Relaxed crystal structures

SrV3Sb4 (Fmmm), relaxed in PBEsol:
{"group": "Fmmm", "cell": {"a": 5.609, "b": 9.695, "c": 24.546}, "sites": [["Sr", "8i", 0, 0, 0.195], ["V", "16j", 0.25, 0.25, 0.0889], ["V", "8i", 0, 0, 0.4123], ["Sb", "16m", 0, 0.3364, 0.1763], ["Sb", "8i", 0, 0, 0.0616], ["Sb", "8h", 0, 0.3318, 0]]}
